Relaxed crystal structures

Cu3NiO6 (P-3m1), relaxed in r2SCAN+U:
{"group": "P-3m1", "cell": {"a": 5.839, "c": 3.723}, "sites": [["Cu", "3e", 0.5, 0, 0], ["Ni", "1a", 0, 0, 0], ["O", "6i", 0.1815, 0.8185, 0.2211]]}

Cu3NiO6 (C2/m), relaxed in r2SCAN+U:
{"group": "C2/m", "cell": {"a": 9.226, "b": 5.726, "c": 4.024, "beta": 84.8}, "sites": [["Ni", "2a", 0, 0, 0], ["Cu", "2b", 0, 0.5, 0], ["Cu", "4f", 0.25, 0.25, 0.5], ["O", "4i", 0.1889, 0, 0.2678], ["O", "8j", 0.0771, 0.2578, 0.7491]]}

Cu3NiO6 (R-3m), relaxed in r2SCAN+U:
{"group": "R-3m", "cell": {"a": 6.199, "c": 12.219}, "sites": [["Ni", "3a", 0, 0, 0], ["Cu", "9d", 0.5, 0, 0.5], ["O", "18h", 0.1336, 0.8664, 0.0962]]}

Cu3NiO6 (P1), relaxed in r2SCAN+U:
{"group": "P1", "cell": {"a": 6.384, "b": 5.3, "c": 3.172, "alpha": 65.78, "beta": 74.69, "gamma": 84.42}, "sites": [["Ni", "1a", 0.092, 0.264, 0.822], ["Cu", "1a", 0.901, 0.7316, 0.1616], ["Cu", "1a", 0.5938, 0.2324, 0.8187], ["Cu", "1a", 0.4056, 0.7603, 0.685], ["O", "1a", 0.3443, 0.0428, 0.919], ["O", "1a", 0.6681, 0.9419, 0.3248], ["O", "1a", 0.8259, 0.4454, 0.7551], ["O", "1a", 0.1522, 0.5341, 0.0525], ["O", "1a", 0.0074, 0.0239, 0.6126], ["O", "1a", 0.4903, 0.5239, 0.3991]]}

Cu3NiO6 (P21/c), relaxed in r2SCAN+U:
{"group": "P2_1/c", "cell": {"a": 3.159, "b": 9.633, "c": 6.405, "beta": 104.38}, "sites": [["Ni", "2a", 0, 0, 0], ["Cu", "2d", 0.5, 0.5, 0], ["Cu", "4e", 0.8, 0.2587, 0.8099], ["O", "4e", 0.5242, 0.1126, 0.8968], ["O", "4e", 0.8379, 0.3441, 0.0682], ["O", "4e", 0.1686, 0.4007, 0.7585]]}

Cu3NiO6 (P21/c), relaxed in r2SCAN+U:
{"group": "P2_1/c", "cell": {"a": 3.11, "b": 9.818, "c": 6.455, "beta": 94.97}, "sites": [["Ni", "2a", 0, 0, 0], ["Cu", "2c", 0, 0.5, 0], ["Cu", "4e", 0.7427, 0.2554, 0.8038], ["O", "4e", 0.5186, 0.1055, 0.9073], ["O", "4e", 0.7269, 0.3394, 0.0557], ["O", "4e", 0.0729, 0.406, 0.7535]]}

Cu3NiO6 (R-3), relaxed in r2SCAN+U:
{"group": "R-3", "cell": {"a": 12.885, "c": 8.096}, "sites": [["Cu", "18f", 0.0071, 0.2393, 0.0248], ["Cu", "18f", 0.0648, 0.8894, 0.6404], ["Ni", "3a", 0, 0, 0], ["Ni", "9e", 0.5, 0, 0], ["O", "18f", 0.0012, 0.2783, 0.2817], ["O", "18f", 0.0188, 0.5282, 0.7523], ["O", "18f", 0.0565, 0.9123, 0.8787], ["O", "18f", 0.0581, 0.8923, 0.3928]]}

Cu3NiO6 (R3), relaxed in r2SCAN+U:
{"group": "R3", "cell": {"a": 4.909, "c": 13.397}, "sites": [["Ni", "3a", 0, 0, 0.352], ["Cu", "3a", 0, 0, 0.1561], ["Cu", "3a", 0, 0, 0.6595], ["Cu", "3a", 0, 0, 0.8565], ["O", "9b", 0.3008, -0.0048, 0.2568], ["O", "9b", 0.6952, 0.004, 0.7546]]}

Cu3NiO6 (C2/m), relaxed in r2SCAN+U:
{"group": "C2/m", "cell": {"a": 5.285, "b": 8.611, "c": 5.023, "beta": 113.89}, "sites": [["Ni", "2b", 0, 0.5, 0], ["Cu", "2c", 0, 0, 0.5], ["Cu", "4h", 0, 0.6672, 0.5], ["O", "4i", 0.3026, 0, 0.2348], ["O", "8j", 0.2526, 0.3502, 0.2965]]}

Cu3NiO6 (Ibca), relaxed in r2SCAN+U:
{"group": "Ibca", "cell": {"a": 9.149, "b": 9.196, "c": 9.225}, "sites": [["Cu", "8a", 0, 0, 0], ["Ni", "8c", 0.2912, 0, 0.25], ["Cu", "8d", 0.25, 0.281, 0], ["Cu", "8e", 0, 0.25, 0.2834], ["O", "16f", 0.1345, 0.1429, 0.9088], ["O", "16f", 0.9215, 0.1284, 0.146], ["O", "16f", 0.1502, 0.9112, 0.1262]]}

Cu3NiO6 (C2), relaxed in r2SCAN+U:
{"group": "C2", "cell": {"a": 4.871, "b": 8.789, "c": 4.869, "beta": 108.2}, "sites": [["Ni", "2a", 0, 0.339, 0], ["Cu", "2a", 0, 0.6521, 0], ["Cu", "2b", 0, 0.839, 0.5], ["Cu", "2b", 0, 0.1499, 0.5], ["O", "4c", 0.2348, 0.001, 0.746], ["O", "4c", 0.2397, 0.2982, 0.7382], ["O", "4c", 0.2406, 0.6887, 0.7538]]}

Cu3NiO6 (C2/m), relaxed in r2SCAN+U:
{"group": "C2/m", "cell": {"a": 5.064, "b": 8.606, "c": 4.975, "beta": 111.31}, "sites": [["Cu", "2b", 0, 0.5, 0], ["Ni", "2c", 0, 0, 0.5], ["Cu", "4h", 0, 0.6683, 0.5], ["O", "4i", 0.2814, 0, 0.2605], ["O", "8j", 0.2531, 0.3463, 0.2851]]}

Cu3NiO6 (R-3), relaxed in r2SCAN+U:
{"group": "R-3", "cell": {"a": 8.17, "c": 10.009}, "sites": [["Ni", "3a", 0, 0, 0], ["Ni", "3b", 0, 0, 0.5], ["Cu", "18f", 0.0452, 0.2602, 0.2058], ["O", "18f", 0.0334, 0.2068, 0.4013], ["O", "18f", 0.1894, 0.161, 0.119]]}

Cu3NiO6 (P21), relaxed in r2SCAN+U:
{"group": "P2_1", "cell": {"a": 7.229, "b": 4.924, "c": 5.263, "beta": 84.55}, "sites": [["Ni", "2a", 0.8464, 0, 0.9427], ["Cu", "2a", 0.6501, 0.0002, 0.5509], ["Cu", "2a", 0.1498, 0.0012, 0.5523], ["Cu", "2a", 0.3478, -0.0012, 0.9498], ["O", "2a", 0.7484, 0.2996, 0.7492], ["O", "2a", 0.601, 0.8468, 0.8981], ["O", "2a", 0.9011, 0.8544, 0.5998], ["O", "2a", 0.2492, 0.6921, 0.755], ["O", "2a", 0.4006, 0.1517, 0.6003], ["O", "2a", 0.0935, 0.1562, 0.9076]]}

Cu3NiO6 (P21/m), relaxed in r2SCAN+U:
{"group": "P2_1/m", "cell": {"a": 4.95, "b": 2.786, "c": 15.024, "beta": 94.51}, "sites": [["Ni", "2e", 0.2488, 0.25, -0.0004], ["O", "2e", 0.5968, 0.25, 0.0633], ["O", "2e", 0.9027, 0.25, 0.9384], ["Cu", "2e", 0.6357, 0.25, 0.2326], ["Cu", "2e", 0.6744, 0.25, 0.4196], ["Cu", "2e", 0.8464, 0.25, 0.6749], ["O", "2e", 0.6076, 0.25, 0.7643], ["O", "2e", 0.1194, 0.25, 0.767], ["O", "2e", 0.5756, 0.25, 0.5811], ["O", "2e", 0.0828, 0.25, 0.5853]]}

Cu3NiO6 (R-3), relaxed in r2SCAN+U:
{"group": "R-3", "cell": {"a": 4.913, "c": 26.774}, "sites": [["Cu", "6c", 0, 0, 0.0746], ["Cu", "6c", 0, 0, 0.1734], ["Cu", "6c", 0, 0, 0.4248], ["Ni", "6c", 0, 0, 0.3269], ["O", "18f", 0.003, 0.3067, 0.8751], ["O", "18f", 0.0055, 0.307, 0.3739]]}

Cu3NiO6 (C2/m), relaxed in HSE06:
{"group": "C2/m", "cell": {"a": 5.334, "b": 8.595, "c": 5.001, "beta": 114.45}, "sites": [["Ni", "2b", 0, 0.5, 0], ["Cu", "2c", 0, 0, 0.5], ["Cu", "4h", 0, 0.6662, 0.5], ["O", "4i", 0.3101, 0, 0.2308], ["O", "8j", 0.2514, 0.351, 0.3005]]}

Cu3NiO6 (R3), relaxed in HSE06:
{"group": "R3", "cell": {"a": 4.907, "c": 26.601}, "sites": [["Ni", "3a", 0, 0, 0.325], ["Ni", "3a", 0, 0, 0.6717], ["Cu", "3a", 0, 0, 0.0743], ["Cu", "3a", 0, 0, 0.9249], ["Cu", "3a", 0, 0, 0.173], ["Cu", "3a", 0, 0, 0.8254], ["Cu", "3a", 0, 0, 0.4228], ["Cu", "3a", 0, 0, 0.5745], ["O", "9b", 0.6935, -0.0045, 0.1241], ["O", "9b", 0.2986, -0.0068, 0.8747], ["O", "9b", 0.3091, 0.9869, 0.373], ["O", "9b", 0.7072, 0.9974, 0.6256]]}

Cu3NiO6 (C2/c), relaxed in r2SCAN+U:
{"group": "C2/c", "cell": {"a": 11.121, "b": 5.894, "c": 11.926, "beta": 91.86}, "sites": [["Cu", "4c", 0.25, 0.25, 0], ["Cu", "4d", 0.25, 0.25, 0.5], ["Cu", "8f", 0.0389, 0.1387, 0.4001], ["Cu", "8f", 0.2488, 0.0717, 0.7492], ["Ni", "8f", 0.0382, 0.3617, 0.8985], ["O", "8f", 0.0281, 0.3854, 0.1985], ["O", "8f", 0.0284, 0.1027, 0.698], ["O", "8f", 0.1008, 0.3837, 0.5018], ["O", "8f", 0.0998, 0.1134, 0.0033], ["O", "8f", 0.2106, 0.3192, 0.8473], ["O", "8f", 0.2074, 0.1782, 0.3485]]}
